Relaxed structures from a DFT study of the intrinsic stacking fault on (111) in a random zinc-blende Ga0.25Al0.75As alloy

They can include metastable forms and reference structures, such as a clean host or a free molecule. Learned potentials proposed many of the starting structures, and made any amorphous part.

The alloy (54 Al, 72 As and 18 Ga atoms), relaxed in r2SCAN:
144
Lattice="12.0447 -6.954 0 0 13.908 0 2.0074 1.159 19.6953" pbc="T T T"
Al 8.029 -2.314 0.4
Al 12.043 -2.316 0.406
Ga 2.012 1.162 0.402
Ga 6.022 1.161 0.403
Al 10.035 1.161 0.402
Ga 4.016 4.631 0.404
Al 8.031 4.635 0.406
Al 12.047 4.637 0.403
Al 2.008 8.111 0.403
Al 6.025 8.111 0.402
Al 10.038 8.116 0.405
Al 4.019 11.59 0.4
As 8.029 -2.322 2.858
As 12.042 -2.317 2.862
As 2.005 1.159 2.863
As 6.018 1.16 2.862
As 10.039 1.159 2.86
As 4.012 4.636 2.864
As 8.03 4.635 2.863
As 12.046 4.634 2.862
As 2.007 8.115 2.862
As 6.024 8.113 2.861
As 10.035 8.112 2.863
As 4.015 11.589 2.86
Al 12.04 -4.633 3.685
Ga 6.028 -1.159 3.683
Ga 10.031 -1.157 3.687
Al 4.011 2.319 3.683
Ga 8.031 2.311 3.685
Al 12.043 2.316 3.69
Al 2.002 5.797 3.686
Al 6.022 5.793 3.685
Al 10.039 5.792 3.688
Al 4.017 9.271 3.687
Al 8.029 9.273 3.69
Al 2.009 12.749 3.685
As 12.045 -4.636 6.153
As 6.023 -1.159 6.153
As 10.036 -1.158 6.156
As 4.017 2.317 6.152
As 8.031 2.317 6.154
As 12.044 2.317 6.156
As 2.007 5.795 6.154
As 6.021 5.795 6.153
As 10.038 5.798 6.154
As 4.013 9.27 6.154
As 8.029 9.273 6.156
As 2.007 12.75 6.153
Ga 8.029 -2.315 6.981
Ga 12.043 -2.317 6.983
Al 2.009 1.161 6.98
Al 6.026 1.156 6.975
Ga 10.037 1.159 6.984
Al 4.016 4.635 6.979
Al 8.031 4.638 6.976
Al 12.043 4.634 6.979
Al 2.003 8.111 6.982
Al 6.021 8.113 6.98
Al 10.037 8.118 6.98
Al 4.016 11.588 6.976
As 8.029 -2.318 9.449
As 2.008 1.16 9.448
As 6.024 1.158 9.444
As 4.016 4.635 9.446
As 8.03 4.636 9.446
As 12.045 4.637 9.447
As 2.008 8.115 9.448
As 6.02 8.111 9.449
As 10.037 8.113 9.446
As 4.016 11.589 9.446
As 12.046 -2.319 9.451
As 10.037 1.162 9.453
Al 12.043 -4.639 10.264
Ga 6.023 -1.159 10.269
Al 10.038 -1.158 10.262
Al 4.019 2.317 10.266
Al 8.026 2.321 10.266
Ga 12.045 2.319 10.272
Al 2.009 5.798 10.265
Ga 6.022 5.792 10.273
Al 10.037 5.795 10.266
Al 4.016 9.273 10.269
Al 8.029 9.269 10.265
Al 2.009 12.75 10.266
As 12.048 -4.633 12.724
As 6.021 -1.16 12.728
As 10.037 -1.157 12.722
As 4.014 2.317 12.724
As 8.034 2.317 12.724
As 12.044 2.318 12.732
As 2.007 5.794 12.724
As 6.025 5.797 12.731
As 10.038 5.795 12.724
As 4.017 9.272 12.726
As 8.028 9.272 12.724
As 2.011 12.751 12.724
Ga 10.037 -3.478 13.544
Al 4.017 0.001 13.545
Al 8.027 -0.002 13.542
Al 12.045 -0.003 13.543
Al 2.01 3.478 13.547
Ga 6.023 3.475 13.543
Al 10.037 3.48 13.545
Al 4.012 6.953 13.543
Al 8.036 6.956 13.546
Ga 12.045 6.957 13.545
Al 2.009 10.434 13.544
Al 6.023 10.432 13.544
As 10.036 -3.478 16.003
As 4.013 0 16.003
As 8.028 0 16
As 12.042 0.002 16.002
As 2.005 3.476 16.005
As 6.021 3.476 16.003
As 10.037 3.476 16.003
As 4.014 6.952 16.003
As 8.026 6.951 16.003
As 12.044 6.955 16.006
As 2.006 10.43 16.002
As 6.02 10.427 16.003
Ga 8.025 -2.317 16.819
Al 12.042 -2.315 16.82
Al 2.009 1.16 16.823
Ga 6.022 1.157 16.822
Al 10.034 1.159 16.822
Al 4.014 4.633 16.82
Al 8.029 4.632 16.82
Al 12.045 4.636 16.821
Al 2.008 8.112 16.822
Al 6.021 8.11 16.825
Al 10.033 8.111 16.819
Ga 4.017 11.592 16.823
As 8.032 -2.319 19.281
As 12.045 -2.316 19.279
As 2.007 1.16 19.281
As 6.024 1.159 19.281
As 10.039 1.161 19.278
As 4.014 4.638 19.28
As 8.033 4.637 19.279
As 12.046 4.639 19.28
As 2.008 8.114 19.28
As 6.024 8.113 19.281
As 10.041 8.112 19.279
As 4.018 11.59 19.283

The alloy (54 Al, 72 As and 18 Ga atoms), relaxed in r2SCAN:
144
Lattice="12.0447 -6.954 0 0 13.908 0 -2.0074 1.159 19.6952" pbc="T T T"
Al 10.036 -5.792 0.405
Al 4.016 -2.318 0.399
Al 8.026 -2.314 0.4
Ga 2.009 1.162 0.401
Ga 6.019 1.161 0.402
Al 10.033 1.161 0.403
Al -0.005 4.638 0.406
Ga 4.013 4.631 0.404
Al 8.029 4.635 0.406
Al 2.005 8.111 0.403
Al 6.022 8.111 0.402
Al 0 11.592 0.403
As 4.017 -2.319 2.859
As 8.029 -2.321 2.859
As 2.007 1.159 2.863
As 6.02 1.158 2.861
As 10.041 1.161 2.861
As -0.001 4.637 2.863
As 4.015 4.635 2.864
As 8.032 4.635 2.863
As 2.009 8.115 2.862
As 6.025 8.112 2.861
As 10.036 8.112 2.862
As 0.004 11.589 2.862
Al 8.03 -4.635 3.69
Al 2.013 -1.159 3.685
Ga 6.027 -1.158 3.684
Ga 10.03 -1.158 3.687
Al -0.002 2.318 3.685
Al 4.015 2.317 3.684
Ga 8.028 2.311 3.684
Al 2.006 5.797 3.685
Al 6.023 5.793 3.685
Al 10.04 5.793 3.688
Al 0.002 9.272 3.691
Al 4.019 9.274 3.687
As 8.03 -4.636 6.155
As 2.009 -1.159 6.153
As 6.022 -1.158 6.154
As 10.037 -1.159 6.156
As 0.003 2.315 6.153
As 4.016 2.317 6.152
As 8.028 2.316 6.154
As 2.009 5.796 6.153
As 6.021 5.798 6.153
As 10.038 5.795 6.155
As -0.001 9.271 6.156
As 4.015 9.273 6.154
Al 10.039 -5.793 6.98
Ga 4.016 -2.316 6.984
Ga 8.028 -2.316 6.981
Al 2.013 1.155 6.98
Ga 6.024 1.158 6.984
Al 10.032 1.158 6.977
Al 0.003 4.634 6.975
Al 4.016 4.636 6.979
Al 8.027 4.635 6.976
Al 2.007 8.113 6.981
Al 6.022 8.118 6.98
Al 0.003 11.589 6.98
As 10.038 -5.794 9.448
As 8.031 -2.319 9.45
As 2.008 1.158 9.446
As 10.036 1.161 9.446
As 0 4.636 9.444
As 4.014 4.637 9.447
As 8.029 4.635 9.445
As 2.005 8.112 9.449
As 6.021 8.113 9.446
As 0.001 11.589 9.448
As 4.014 -2.319 9.45
As 6.021 1.162 9.453
Ga 2.007 -1.159 10.27
Al 6.024 -1.159 10.262
Al 10.038 -1.156 10.264
Al 0.003 2.318 10.266
Al 4.011 2.321 10.267
Ga 8.03 2.319 10.272
Ga 2.006 5.793 10.273
Al 6.022 5.795 10.266
Al 10.037 5.795 10.266
Al -0.001 9.272 10.268
Al 4.014 9.269 10.266
Al 8.027 9.269 10.263
As 8.032 -4.633 12.723
As 6.021 -1.157 12.722
As 10.035 -1.16 12.723
As -0.002 2.317 12.724
As 4.018 2.317 12.724
As 8.028 2.318 12.732
As 2.008 5.797 12.731
As 6.022 5.795 12.724
As 10.038 5.797 12.724
As 0 9.272 12.726
As 4.012 9.272 12.725
As 2.005 12.748 12.728
Al 10.039 -3.475 13.547
Al 0.001 0.001 13.544
Al 4.011 -0.002 13.542
Al 8.029 -0.003 13.543
Ga 2.007 3.475 13.542
Al 6.021 3.48 13.545
Al 10.038 3.48 13.544
Al -0.004 6.953 13.544
Al 4.02 6.955 13.545
Ga 8.029 6.957 13.545
Al 2.007 10.432 13.544
Ga 6.021 10.43 13.545
As 6.024 -3.478 16.003
As 10.038 -3.478 16.004
As 0.001 0 16.002
As 4.017 0 16
As 8.031 0.002 16.002
As 2.009 3.476 16.002
As 6.026 3.475 16.003
As 10.039 3.476 16.002
As 0.002 6.952 16.003
As 4.015 6.951 16.003
As 8.032 6.954 16.006
As 2.008 10.427 16.003
Al 10.041 -5.794 16.823
Ga 4.012 -2.317 16.819
Al 8.03 -2.315 16.82
Ga 2.009 1.157 16.821
Al 6.021 1.159 16.821
Al 10.04 1.158 16.823
Al 0.002 4.633 16.82
Al 4.016 4.631 16.819
Al 8.033 4.636 16.821
Al 2.008 8.109 16.825
Al 6.021 8.111 16.819
Ga 0.005 11.592 16.823
As 10.034 -5.794 19.28
As 8.027 -2.316 19.28
As 2.006 1.159 19.28
As 6.021 1.161 19.278
As 10.034 1.16 19.281
As -0.005 4.638 19.28
As 4.015 4.637 19.279
As 8.028 4.639 19.28
As 2.006 8.113 19.281
As 6.022 8.112 19.28
As -0.001 11.59 19.283
As 4.014 11.589 19.28

The alloy (54 Al, 72 As and 18 Ga atoms), relaxed in r2SCAN:
144
Lattice="12.0447 -6.954 0 0 13.908 0 0 -2.318 19.6967" pbc="T T T"
Al 10.038 -5.795 0.404
Al 4.017 -2.321 0.4
Al 8.028 -2.315 0.402
Al 12.042 -2.318 0.406
Ga 2.011 1.16 0.401
Ga 6.02 1.159 0.403
Al 10.034 1.159 0.402
Ga 4.015 4.629 0.404
Al 8.03 4.633 0.405
Al 2.006 8.109 0.403
Al 6.023 8.108 0.402
Al 0.001 11.589 0.402
As 10.036 -5.794 2.862
As 4.017 -2.319 2.859
As 8.029 -2.321 2.861
As 12.043 -2.317 2.862
As 2.007 1.16 2.862
As 6.02 1.16 2.861
As 10.04 1.161 2.86
As 4.014 4.637 2.863
As 8.031 4.639 2.861
As 2.007 8.116 2.862
As 6.024 8.115 2.862
As 0.002 11.59 2.861
Al 8.03 -4.636 3.69
Al 12.041 -4.636 3.686
Al 2.01 -1.158 3.685
Ga 6.028 -1.158 3.686
Ga 10.03 -1.157 3.688
Al 4.013 2.32 3.684
Ga 8.03 2.315 3.683
Al 2.004 5.798 3.686
Al 6.022 5.796 3.686
Al 10.04 5.796 3.687
Al 0 9.273 3.691
Al 4.018 9.272 3.688
As 8.029 -4.636 6.157
As 2.012 -1.16 6.152
As 6.025 -1.158 6.154
As 10.035 -1.159 6.156
As 0 2.315 6.153
As 4.014 2.319 6.152
As 8.029 2.323 6.152
As 2.004 5.793 6.153
As 6.019 5.797 6.153
As 10.039 5.797 6.153
As 0.001 9.273 6.155
As 4.016 9.27 6.154
Ga 10.035 -5.793 6.987
Al 4.02 -2.323 6.977
Ga 8.031 -2.318 6.985
Al 12.039 -2.321 6.978
Al 2.009 1.157 6.979
Al 6.024 1.162 6.975
Al 10.034 1.159 6.975
Al 4.013 4.636 6.98
Al 8.029 4.643 6.975
Al 2.01 8.111 6.98
Ga 6.023 8.115 6.989
Al 0.003 11.593 6.98
As 4.017 -2.319 9.444
As 12.043 -2.316 9.445
As 2.008 1.158 9.446
As 6.022 1.16 9.444
As 10.037 1.159 9.443
As 4.012 4.634 9.448
As 8.029 4.635 9.443
As 2.008 8.111 9.447
As 0.002 11.591 9.447
As 10.038 -5.797 9.453
As 8.029 -2.315 9.453
As 6.022 8.111 9.453
Al 8.031 -4.635 10.264
Al 2.012 -1.16 10.266
Al 6.018 -1.156 10.266
Ga 10.037 -1.157 10.271
Al 0.002 2.321 10.265
Ga 4.015 2.315 10.273
Al 8.029 2.318 10.264
Al 2.007 5.794 10.268
Al 6.021 5.79 10.265
Al 10.035 5.791 10.262
Al 0.001 9.272 10.265
Ga 4.014 9.272 10.27
As 8.029 -4.635 12.724
As 12.043 -4.638 12.724
As 2.005 -1.161 12.724
As 6.025 -1.161 12.724
As 10.036 -1.16 12.731
As 4.016 2.32 12.731
As 8.03 2.317 12.722
As 2.008 5.794 12.726
As 6.02 5.793 12.724
As 10.039 5.796 12.722
As 0.002 9.273 12.723
As 4.014 9.27 12.729
Al 6.019 -3.479 13.543
Al 10.037 -3.48 13.544
Al 0.001 0.001 13.547
Ga 4.015 -0.003 13.542
Al 8.029 0.003 13.544
Al 2.004 3.475 13.544
Al 6.028 3.477 13.545
Ga 10.037 3.479 13.544
Al 0.002 6.956 13.543
Al 4.016 6.954 13.544
Ga 8.029 6.952 13.545
Al 2.009 10.432 13.544
As 6.023 -3.475 16.002
As 10.036 -3.473 16.003
As -0.001 0.002 16.004
As 4.015 0.001 16.002
As 8.032 0.001 16.003
As 2.008 3.477 16.003
As 6.02 3.477 16.003
As 10.038 3.48 16.005
As 0 6.955 16.002
As 4.015 6.953 16.003
As 8.03 6.956 16.005
As 2.007 10.434 16.002
Al 10.036 -5.79 16.821
Ga 4.015 -2.318 16.822
Al 8.027 -2.316 16.823
Al 2.008 1.157 16.82
Al 6.023 1.156 16.819
Al 10.039 1.161 16.82
Al 0.002 4.638 16.823
Al 4.014 4.635 16.825
Al 8.027 4.636 16.819
Ga 2.011 8.116 16.823
Ga 6.019 8.116 16.821
Al 0.002 11.593 16.823
As 10.036 -5.795 19.281
As 4.016 -2.321 19.281
As 8.029 -2.319 19.28
As 12.043 -2.32 19.281
As 2.005 1.158 19.279
As 6.024 1.158 19.279
As 10.037 1.159 19.28
As 4.015 4.633 19.282
As 8.031 4.634 19.28
As 2.008 8.11 19.283
As 6.023 8.11 19.283
As -0.001 11.589 19.28

The alloy (54 Al, 72 As and 18 Ga atoms), relaxed in r2SCAN:
144
Lattice="12.0447 -6.954 0 0 13.908 0 -2.0074 1.159 19.6956" pbc="T T T"
Al 10.038 -5.794 0.407
Al 4.018 -2.32 0.402
Al 8.029 -2.315 0.402
Ga 2.012 1.161 0.404
Ga 6.021 1.16 0.406
Al 10.035 1.159 0.405
Al -0.002 4.637 0.408
Ga 4.016 4.63 0.405
Al 8.031 4.633 0.408
Al 2.008 8.109 0.404
Al 6.024 8.109 0.404
Al 0.003 11.59 0.405
As 10.034 -5.794 2.865
As 4.014 -2.317 2.861
As 8.027 -2.32 2.86
As 2.004 1.161 2.866
As 6.019 1.16 2.864
As 10.038 1.161 2.863
As -0.004 4.638 2.865
As 4.012 4.637 2.865
As 8.029 4.637 2.865
As 2.006 8.117 2.864
As 6.022 8.114 2.864
As 0 11.59 2.864
Al 8.028 -4.634 3.684
Al 2.009 -1.158 3.68
Ga 6.026 -1.158 3.681
Ga 10.028 -1.157 3.684
Al -0.006 2.321 3.682
Al 4.011 2.32 3.679
Ga 8.029 2.312 3.682
Al 2.004 5.798 3.68
Al 6.022 5.794 3.681
Al 10.037 5.794 3.684
Al -0.001 9.273 3.685
Al 4.018 9.274 3.683
As 2.008 -1.158 6.139
As 6.021 -1.157 6.14
As 10.04 -1.157 6.142
As 0.002 2.316 6.14
As 4.013 2.317 6.138
As 8.03 2.318 6.141
As 2.009 5.796 6.139
As 6.023 5.793 6.14
As 10.038 5.793 6.141
As 0.003 9.272 6.142
As 4.015 9.27 6.141
As 8.031 9.267 6.141
Ga 6.027 -3.475 6.962
Ga 10.034 -3.476 6.963
Al 0 -0.001 6.967
Al 4.012 0.001 6.965
Ga 8.03 -0.002 6.96
Al 2.006 3.48 6.966
Al 6.022 3.473 6.964
Al 10.038 3.473 6.965
Al 0.005 6.954 6.966
Al 4.016 6.953 6.967
Al 8.03 6.95 6.969
Al 2.011 10.435 6.966
As 6.023 -3.477 9.433
As 10.037 -3.478 9.434
As 0 -0.001 9.433
As 4.014 0.002 9.432
As 8.03 -0.001 9.432
As 2.01 3.478 9.433
As 6.022 3.475 9.432
As 10.038 3.475 9.433
As 0.003 6.955 9.433
As 4.015 6.953 9.434
As 8.03 6.953 9.434
As 2.006 10.431 9.433
Ga 2.008 -1.159 10.264
Al 6.019 -1.16 10.255
Al 10.04 -1.159 10.254
Al 0.003 2.32 10.256
Al 4.014 2.319 10.261
Ga 8.03 2.316 10.262
Ga 2.008 5.793 10.267
Al 6.025 5.793 10.259
Al 10.036 5.794 10.26
Al 0 9.272 10.261
Al 4.015 9.274 10.257
Al 8.028 9.271 10.254
As 8.03 -4.635 12.725
As 6.021 -1.16 12.725
As 10.036 -1.161 12.723
As -0.001 2.32 12.725
As 4.016 2.318 12.727
As 8.028 2.316 12.732
As 2.01 5.796 12.734
As 6.025 5.795 12.726
As 10.036 5.798 12.728
As 0.001 9.272 12.727
As 4.015 9.273 12.725
As 2.005 12.749 12.731
Al 10.038 -3.476 13.547
Al 0 0.003 13.544
Al 4.011 -0.002 13.544
Al 8.029 -0.004 13.543
Al 6.021 3.48 13.545
Al 10.038 3.48 13.544
Al -0.004 6.953 13.544
Al 4.022 6.956 13.545
Al 2.009 10.432 13.544
Ga 2.007 3.475 13.55
Ga 8.028 6.957 13.553
Ga 6.022 10.43 13.553
As 6.021 -3.476 16.01
As 10.035 -3.476 16.005
As -0.001 0.002 16.003
As 4.014 0.001 16.002
As 8.028 0.003 16.003
As 2.007 3.477 16.008
As 6.024 3.477 16.004
As 10.036 3.477 16.003
As 0 6.953 16.004
As 4.013 6.953 16.004
As 8.03 6.956 16.011
As 2.006 10.429 16.004
Al 10.04 -5.792 16.825
Ga 4.01 -2.315 16.822
Al 8.029 -2.314 16.823
Ga 2.007 1.157 16.825
Al 6.02 1.16 16.823
Al 10.038 1.159 16.824
Al -0.001 4.634 16.822
Al 4.016 4.633 16.821
Al 8.031 4.636 16.823
Al 2.007 8.11 16.825
Al 6.018 8.112 16.823
Ga 0.003 11.593 16.824
As 10.037 -5.795 19.283
As 4.017 -2.32 19.283
As 8.03 -2.318 19.282
As 2.009 1.157 19.283
As 6.024 1.159 19.28
As 10.037 1.158 19.282
As -0.002 4.637 19.282
As 4.018 4.635 19.28
As 8.032 4.636 19.282
As 2.009 8.111 19.282
As 6.025 8.11 19.283
As 0.003 11.588 19.284

The alloy (54 Al, 72 As and 18 Ga atoms), relaxed in r2SCAN:
144
Lattice="12.0447 -6.954 0 0 13.908 0 0 -2.318 19.6954" pbc="T T T"
Al 10.037 -5.791 0.407
Al 4.017 -2.317 0.402
Al 8.028 -2.313 0.402
Al 12.042 -2.315 0.409
Ga 2.01 1.163 0.404
Ga 6.02 1.161 0.406
Al 10.034 1.161 0.405
Ga 4.015 4.632 0.406
Al 8.03 4.635 0.409
Al 2.007 8.112 0.405
Al 6.023 8.111 0.404
Al 0.001 11.592 0.405
As 10.036 -5.797 2.865
As 4.016 -2.32 2.862
As 8.029 -2.322 2.86
As 12.043 -2.319 2.865
As 2.006 1.158 2.865
As 6.02 1.157 2.864
As 10.039 1.158 2.864
As 4.014 4.635 2.866
As 8.031 4.633 2.865
As 2.008 8.114 2.864
As 6.024 8.111 2.864
As 0.002 11.587 2.864
Al 8.03 -4.636 3.684
Al 12.04 -4.635 3.682
Al 2.01 -1.16 3.68
Ga 6.028 -1.16 3.681
Ga 10.03 -1.159 3.684
Al 4.013 2.317 3.678
Ga 8.03 2.31 3.682
Al 2.005 5.796 3.681
Al 6.023 5.792 3.681
Al 10.039 5.792 3.683
Al 0.001 9.271 3.685
Al 4.019 9.272 3.683
As 8.03 -4.639 6.141
As 2.007 -1.156 6.14
As 6.02 -1.156 6.14
As 10.04 -1.156 6.142
As 0.001 2.319 6.141
As 4.012 2.319 6.138
As 8.028 2.319 6.142
As 2.009 5.797 6.14
As 6.022 5.794 6.14
As 10.037 5.795 6.141
As 0.003 9.273 6.142
As 4.015 9.272 6.141
Al 12.043 -6.953 6.967
Ga 6.025 -3.475 6.963
Ga 10.033 -3.472 6.964
Al 4.013 0.004 6.965
Ga 8.031 -0.005 6.959
Al 2.007 3.479 6.967
Al 6.018 3.474 6.964
Al 10.039 3.475 6.964
Al 0.002 6.955 6.967
Al 4.017 6.957 6.966
Al 8.029 6.952 6.968
Al 2.012 10.434 6.966
As 6.022 -3.475 9.433
As 10.037 -3.477 9.434
As -0.001 -0.001 9.434
As 4.016 0.001 9.432
As 8.029 -0.001 9.432
As 2.011 3.478 9.434
As 6.022 3.476 9.432
As 10.038 3.477 9.432
As 0 6.952 9.434
As 4.014 6.954 9.433
As 8.03 6.952 9.434
As 2.006 10.432 9.433
Al 8.027 -4.638 10.255
Al 2.011 -1.157 10.259
Al 6.02 -1.157 10.257
Ga 10.035 -1.159 10.26
Al 0.004 2.318 10.256
Ga 4.016 2.316 10.267
Al 8.032 2.317 10.256
Al 12.043 2.317 10.259
Al 2.008 5.795 10.261
Al 6.022 5.797 10.26
Al 10.036 5.794 10.259
Ga 4.016 9.273 10.26
As 8.028 -4.637 12.724
As 12.043 -4.638 12.724
As 2.007 -1.158 12.727
As 6.024 -1.16 12.725
As 10.036 -1.161 12.73
As 4.017 2.319 12.734
As 8.033 2.317 12.724
As 2.009 5.795 12.728
As 6.022 5.794 12.727
As 10.038 5.795 12.728
As -0.001 9.275 12.727
As 4.013 9.271 12.728
Al 6.019 -3.479 13.543
Al 10.036 -3.481 13.543
Al 0.001 0.001 13.548
Al 8.029 0.002 13.544
Al 2.004 3.475 13.545
Al 6.03 3.477 13.545
Al 0.001 6.956 13.543
Al 4.016 6.955 13.545
Al 2.009 10.433 13.543
Ga 4.016 -0.003 13.55
Ga 10.036 3.479 13.553
Ga 8.029 6.952 13.553
As 6.022 -3.477 16.002
As 10.036 -3.475 16.003
As -0.001 0 16.006
As 4.015 -0.001 16.007
As 8.032 -0.002 16.003
As 2.008 3.475 16.004
As 6.021 3.474 16.004
As 10.038 3.477 16.012
As 0 6.952 16.002
As 4.014 6.951 16.004
As 8.03 6.953 16.01
As 2.007 10.431 16.002
Al 10.037 -5.792 16.823
Ga 4.015 -2.321 16.824
Al 8.027 -2.318 16.823
Al 2.007 1.156 16.822
Al 6.024 1.155 16.822
Al 10.039 1.158 16.823
Al 0.002 4.636 16.823
Al 4.015 4.633 16.825
Al 8.026 4.634 16.823
Ga 2.011 8.115 16.824
Ga 6.017 8.115 16.822
Al 0.003 11.591 16.825
As 10.036 -5.792 19.282
As 4.015 -2.317 19.283
As 8.03 -2.315 19.279
As 12.043 -2.316 19.282
As 2.004 1.162 19.282
As 6.024 1.161 19.28
As 10.037 1.162 19.282
As 4.015 4.637 19.282
As 8.031 4.636 19.282
As 2.008 8.114 19.284
As 6.023 8.114 19.283
As -0.001 11.592 19.282

The alloy (54 Al, 72 As and 18 Ga atoms), relaxed in r2SCAN:
144
Lattice="12.0447 -6.954 0 0 13.908 0 2.0074 1.159 19.6956" pbc="T T T"
Al 8.027 -2.315 0.401
Al 12.04 -2.317 0.408
Ga 2.009 1.161 0.404
Ga 6.019 1.159 0.406
Al 10.033 1.159 0.405
Ga 4.014 4.63 0.406
Al 8.029 4.633 0.408
Al 12.045 4.636 0.404
Al 2.006 8.109 0.405
Al 6.022 8.109 0.404
Al 10.036 8.114 0.406
Al 4.016 11.588 0.402
As 8.031 -2.32 2.86
As 12.045 -2.316 2.865
As 2.008 1.161 2.866
As 6.022 1.16 2.864
As 10.041 1.161 2.863
As 4.015 4.638 2.865
As 8.033 4.637 2.865
As 12.048 4.636 2.863
As 2.01 8.116 2.864
As 6.026 8.114 2.864
As 10.037 8.114 2.865
As 4.018 11.591 2.862
Al 12.041 -4.633 3.681
Ga 6.029 -1.158 3.681
Ga 10.031 -1.157 3.684
Al 4.014 2.32 3.679
Ga 8.031 2.312 3.682
Al 12.047 2.319 3.685
Al 2.006 5.798 3.681
Al 6.024 5.794 3.681
Al 10.04 5.794 3.683
Al 4.02 9.274 3.683
Al 8.031 9.274 3.684
Al 2.011 12.75 3.681
As 12.045 -4.638 6.14
As 6.019 -1.158 6.14
As 10.039 -1.157 6.141
As 4.012 2.317 6.139
As 8.028 2.317 6.141
As 12.046 2.318 6.142
As 2.008 5.796 6.141
As 6.021 5.793 6.14
As 10.035 5.793 6.142
As 4.014 9.271 6.141
As 8.028 9.267 6.141
As 2.007 12.75 6.14
Ga 10.032 -3.475 6.962
Al 4.013 0 6.966
Ga 8.027 -0.005 6.959
Al 12.047 0.003 6.967
Al 2.005 3.479 6.967
Al 6.019 3.476 6.963
Al 10.039 3.473 6.965
Al 8.027 6.95 6.969
Al 4.018 6.953 6.967
Al 12.042 6.953 6.967
Al 2.008 10.432 6.967
Ga 6.026 10.435 6.963
As 10.038 -3.477 9.433
As 4.015 0 9.432
As 8.029 0.001 9.431
As 12.045 0 9.434
As 2.007 3.476 9.434
As 6.023 3.477 9.432
As 10.036 3.475 9.433
As 4.017 6.954 9.434
As 8.029 6.952 9.435
As 12.045 6.953 9.433
As 2.007 10.431 9.434
As 6.021 10.431 9.433
Al 12.043 -4.637 10.255
Ga 6.024 -1.159 10.257
Al 10.034 -1.16 10.255
Al 4.018 2.32 10.259
Al 8.028 2.319 10.258
Ga 12.044 2.318 10.266
Al 2.01 5.795 10.259
Ga 6.023 5.792 10.267
Al 10.04 5.794 10.259
Al 4.014 9.272 10.258
Al 8.031 9.274 10.255
Al 2.007 12.748 10.26
As 12.045 -4.635 12.726
As 6.021 -1.16 12.727
As 10.035 -1.16 12.725
As 4.014 2.319 12.726
As 8.031 2.317 12.726
As 12.044 2.317 12.734
As 2.007 5.793 12.726
As 6.025 5.795 12.734
As 10.041 5.795 12.726
As 4.017 9.272 12.726
As 8.03 9.273 12.724
As 2.007 12.753 12.727
Al 4.017 0.003 13.543
Al 8.026 -0.002 13.543
Al 12.044 -0.005 13.543
Al 2.009 3.478 13.548
Al 10.036 3.48 13.545
Al 4.013 6.953 13.545
Al 8.037 6.956 13.544
Al 2.009 10.434 13.544
Al 6.024 10.433 13.544
Ga 10.036 -3.478 13.553
Ga 6.023 3.474 13.551
Ga 12.044 6.957 13.554
As 10.038 -3.476 16.01
As 4.016 0.002 16.002
As 8.03 0.001 16.002
As 12.045 0.003 16.003
As 2.007 3.478 16.005
As 6.023 3.477 16.008
As 10.04 3.477 16.004
As 4.016 6.953 16.004
As 8.029 6.953 16.003
As 12.046 6.956 16.012
As 2.009 10.431 16.003
As 6.023 10.429 16.003
Ga 8.025 -2.315 16.823
Al 12.045 -2.314 16.823
Al 2.012 1.161 16.825
Ga 6.023 1.157 16.825
Al 10.035 1.16 16.823
Al 4.015 4.634 16.822
Al 8.032 4.633 16.821
Al 12.047 4.636 16.823
Al 2.01 8.113 16.823
Al 6.023 8.111 16.825
Al 10.034 8.112 16.823
Ga 4.019 11.593 16.824
As 8.028 -2.32 19.283
As 12.042 -2.318 19.282
As 2.005 1.159 19.282
As 6.021 1.157 19.283
As 10.036 1.159 19.28
As 4.01 4.637 19.281
As 8.03 4.635 19.28
As 12.043 4.636 19.282
As 2.004 8.112 19.282
As 6.021 8.111 19.282
As 10.037 8.11 19.283
As 4.014 11.588 19.284
